Relaxed surfaces of Zr5Bi3S (P63/mcm)

Miller indices refer to the conventional cell with roughly a = 8.6 Å, c = 6.0 Å. A slab's termination, or an adsorbate's site, needn't be the most stable one. Unless it was free, the lattice is the bulk crystal's, which may come from another functional.

A (0001) slab (24 Bi, 8 S and 40 Zr atoms), relaxed in RPBE:
72
Lattice="8.6964 0 0 0 15.0627 0 0 0 27.5248" pbc="T T F"
S 4.261 7.53 7.646
Zr 4.409 2.498 7.842
Zr 8.643 10.058 7.841
Bi 6.232 4.629 8.622
Bi 0.743 7.379 8.636
Bi 5.91 10.631 8.623
Bi 5.369 14.908 8.648
Bi 1.643 3.068 8.67
Bi 1.861 12.125 8.701
Zr 3.378 5.717 9.301
Zr 6.314 7.646 9.289
Zr 3.189 9.237 9.316
Zr 2.422 0.116 9.403
Zr 7.497 1.995 9.408
Zr 7.649 12.986 9.431
S 0.07 0.005 10.403
Zr 8.691 5.015 10.523
Zr 4.375 12.568 10.523
Zr 4.373 2.551 10.633
Zr 8.685 10.001 10.647
S 4.304 7.527 10.872
Zr 6.694 0.013 11.998
Zr 1.112 1.824 11.957
Zr 1.098 13.231 11.964
Bi 7.778 7.471 12.117
Bi 6.964 3.092 12.182
Bi 2.548 4.528 12.154
Bi 2.632 10.576 12.156
Bi 6.907 11.991 12.177
Bi 3.629 15.048 12.204
Zr 2.169 7.569 12.396
Zr 5.318 5.705 12.484
Zr 5.388 9.302 12.513
S 0.111 0.009 13.551
Zr 4.357 2.53 13.739
Zr 8.686 10.034 13.732
Zr 8.687 5.001 13.786
Zr 4.358 12.56 13.792
S 4.237 7.523 13.974
Zr 7.727 1.826 15.041
Zr 7.656 13.292 15.012
Zr 2.179 15.025 15.129
Bi 6.081 4.439 15.343
Bi 0.719 7.546 15.32
Bi 6.137 10.603 15.348
Bi 5.267 0.06 15.408
Bi 1.8 3.003 15.371
Bi 1.716 12.018 15.369
Zr 6.351 7.519 15.527
Zr 3.236 5.707 15.568
Zr 3.25 9.363 15.561
S 0.045 0.004 16.653
Zr 8.671 4.98 16.891
Zr 4.36 12.593 16.878
Zr 4.354 2.516 17.002
Zr 8.669 10.026 17.002
S 4.278 7.527 17.122
Zr 5.548 5.537 18.117
Zr 1.926 7.415 18.122
Zr 5.396 9.608 18.094
Zr 0.97 1.814 18.224
Zr 1.159 13.357 18.209
Zr 6.731 14.948 18.236
Bi 2.487 10.469 18.824
Bi 3.605 0.152 18.889
Bi 6.813 2.903 18.903
Bi 2.705 4.463 18.855
Bi 7.675 7.686 18.877
Bi 7.135 11.963 18.902
Zr 8.635 5.033 19.683
Zr 4.402 12.536 19.684
S 0.087 0.002 19.879

A (0001) slab with H added as an adsorbate (24 Bi, 1 H, 8 S and 40 Zr atoms), relaxed in RPBE with the first 51 atoms held:
73
Lattice="8.6964 0 0 0 15.0627 0 0 0 27.5248" pbc="T T F"
S 4.261 7.53 6.396
Zr 4.409 2.498 6.592
Zr 8.643 10.058 6.591
Bi 1.643 3.068 7.42
Bi 6.232 4.629 7.372
Bi 0.743 7.379 7.386
Bi 5.91 10.631 7.373
Bi 5.369 14.908 7.398
Bi 1.861 12.125 7.451
Zr 6.314 7.646 8.039
Zr 3.378 5.717 8.051
Zr 3.189 9.237 8.066
Zr 2.422 0.116 8.153
Zr 7.497 1.995 8.158
Zr 7.649 12.986 8.181
S 0.07 0.005 9.153
Zr 8.691 5.015 9.273
Zr 4.375 12.568 9.273
Zr 4.373 2.551 9.383
Zr 8.685 10.001 9.397
S 4.304 7.527 9.622
Zr 6.694 0.013 10.748
Zr 1.112 1.824 10.707
Zr 1.098 13.231 10.714
Bi 6.964 3.092 10.932
Bi 2.548 4.528 10.904
Bi 7.778 7.471 10.867
Bi 2.632 10.576 10.906
Bi 6.907 11.991 10.927
Bi 3.629 15.048 10.954
Zr 2.169 7.569 11.146
Zr 5.318 5.705 11.234
Zr 5.388 9.302 11.263
S 0.111 0.009 12.301
Zr 4.357 2.53 12.489
Zr 8.687 5.001 12.536
Zr 8.686 10.034 12.482
Zr 4.358 12.56 12.542
S 4.237 7.523 12.724
Zr 7.727 1.826 13.791
Zr 7.656 13.292 13.762
Zr 2.179 15.025 13.879
Bi 1.8 3.003 14.121
Bi 6.081 4.439 14.093
Bi 0.719 7.546 14.07
Bi 6.137 10.603 14.098
Bi 1.716 12.018 14.119
Bi 5.267 0.06 14.158
Zr 3.236 5.707 14.318
Zr 6.351 7.519 14.277
Zr 3.25 9.363 14.311
S 0.039 0.006 15.404
Zr 8.686 4.979 15.642
Zr 4.346 12.598 15.629
Zr 4.393 2.474 15.74
Zr 8.669 10.05 15.729
S 4.182 7.544 15.918
Zr 5.496 5.536 16.82
Zr 5.345 9.65 16.815
Zr 0.981 1.792 16.976
Zr 1.859 7.288 17.005
Zr 1.153 13.355 16.956
Zr 6.729 14.985 16.992
Bi 7.559 7.699 17.436
Bi 2.736 4.333 17.528
Bi 2.439 10.462 17.582
Bi 7.115 11.983 17.637
Bi 3.613 0.139 17.662
Bi 6.879 2.974 17.664
Zr 4.379 12.513 18.436
Zr 0.048 5.202 18.455
S 0.078 15.056 18.633
H 1.332 6.74 18.892

A (0001) slab with H added as an adsorbate (24 Bi, 1 H, 8 S and 40 Zr atoms), relaxed in RPBE with the first 51 atoms held:
73
Lattice="8.6964 0 0 0 15.0627 0 0 0 27.5248" pbc="T T F"
S 4.261 7.53 6.396
Zr 4.409 2.498 6.592
Zr 8.643 10.058 6.591
Bi 1.643 3.068 7.42
Bi 6.232 4.629 7.372
Bi 0.743 7.379 7.386
Bi 5.91 10.631 7.373
Bi 5.369 14.908 7.398
Bi 1.861 12.125 7.451
Zr 6.314 7.646 8.039
Zr 3.378 5.717 8.051
Zr 3.189 9.237 8.066
Zr 2.422 0.116 8.153
Zr 7.497 1.995 8.158
Zr 7.649 12.986 8.181
S 0.07 0.005 9.153
Zr 8.691 5.015 9.273
Zr 4.375 12.568 9.273
Zr 4.373 2.551 9.383
Zr 8.685 10.001 9.397
S 4.304 7.527 9.622
Zr 6.694 0.013 10.748
Zr 1.112 1.824 10.707
Zr 1.098 13.231 10.714
Bi 6.964 3.092 10.932
Bi 2.548 4.528 10.904
Bi 7.778 7.471 10.867
Bi 2.632 10.576 10.906
Bi 6.907 11.991 10.927
Bi 3.629 15.048 10.954
Zr 2.169 7.569 11.146
Zr 5.318 5.705 11.234
Zr 5.388 9.302 11.263
S 0.111 0.009 12.301
Zr 4.357 2.53 12.489
Zr 8.687 5.001 12.536
Zr 8.686 10.034 12.482
Zr 4.358 12.56 12.542
S 4.237 7.523 12.724
Zr 7.727 1.826 13.791
Zr 7.656 13.292 13.762
Zr 2.179 15.025 13.879
Bi 1.8 3.003 14.121
Bi 6.081 4.439 14.093
Bi 0.719 7.546 14.07
Bi 6.137 10.603 14.098
Bi 1.716 12.018 14.119
Bi 5.267 0.06 14.158
Zr 3.236 5.707 14.318
Zr 6.351 7.519 14.277
Zr 3.25 9.363 14.311
S 0.041 0.001 15.4
Zr 8.674 4.991 15.622
Zr 4.359 12.593 15.631
Zr 4.357 2.513 15.75
Zr 8.672 10.021 15.751
S 4.268 7.534 15.871
Zr 5.403 9.606 16.839
Zr 5.525 5.533 16.856
Zr 1.92 7.398 16.878
Zr 0.983 1.799 16.959
Zr 1.164 13.361 16.955
Zr 6.734 14.957 16.995
Bi 3.614 0.151 17.641
Bi 6.841 2.929 17.643
Bi 2.686 4.45 17.593
Bi 7.672 7.661 17.601
Bi 2.492 10.469 17.573
Bi 7.133 11.966 17.648
Zr 4.401 12.535 18.442
S 0.094 0.001 18.623
Zr 8.652 5.057 18.579
H 0.047 5.443 20.442
